Relaxed structures: InOBr on arsenene

In the stack, the two sheets are strained by up to about 3% to share a cell.

The stack (As16Br12In12O12), relaxed in r2SCAN+rVV10:
52
Lattice="7.1975 0 0 -3.5988 12.2636 0 0 0 24.8543" pbc="T T F"
As 1.8 3.063 7.002
As 5.398 3.063 7.002
As 0 6.13 6.999
As 3.598 6.13 6.999
As -1.799 9.194 7.001
As 1.8 9.194 7.001
As 0 12.261 7.002
As 3.598 12.261 7.002
As 0.001 2.047 8.38
As 3.6 2.047 8.38
As 1.798 5.115 8.374
As 5.397 5.115 8.374
As 0.001 8.178 8.377
As 3.6 8.178 8.377
As -1.8 11.242 8.376
As 1.798 11.242 8.376
Br 2.11 0.172 11.942
Br 5.709 0.172 11.942
Br 2.11 4.256 11.943
Br 5.709 4.256 11.943
Br -1.491 8.346 11.939
Br 2.107 8.346 11.939
In 0.309 0.171 13.909
In 3.908 0.171 13.909
In 0.31 4.258 13.909
In 3.909 4.258 13.909
In 0.31 8.346 13.909
In 3.909 8.346 13.909
O 0.31 2.214 14.565
O 3.909 2.214 14.565
O 0.31 6.302 14.564
O 3.909 6.302 14.564
O 0.31 10.39 14.564
O 3.909 10.39 14.564
O 2.109 0.17 15.236
O 5.708 0.17 15.236
O 2.109 4.258 15.236
O 5.708 4.258 15.236
O -1.489 8.346 15.235
O 2.109 8.346 15.235
In 2.109 2.213 15.894
In 5.708 2.213 15.894
In -1.489 6.302 15.893
In 2.109 6.302 15.893
In -1.489 10.391 15.894
In 2.11 10.391 15.894
Br 0.31 2.214 17.858
Br 3.909 2.214 17.858
Br 0.31 6.302 17.858
Br 3.909 6.302 17.858
Br 0.31 10.39 17.858
Br 3.909 10.39 17.858
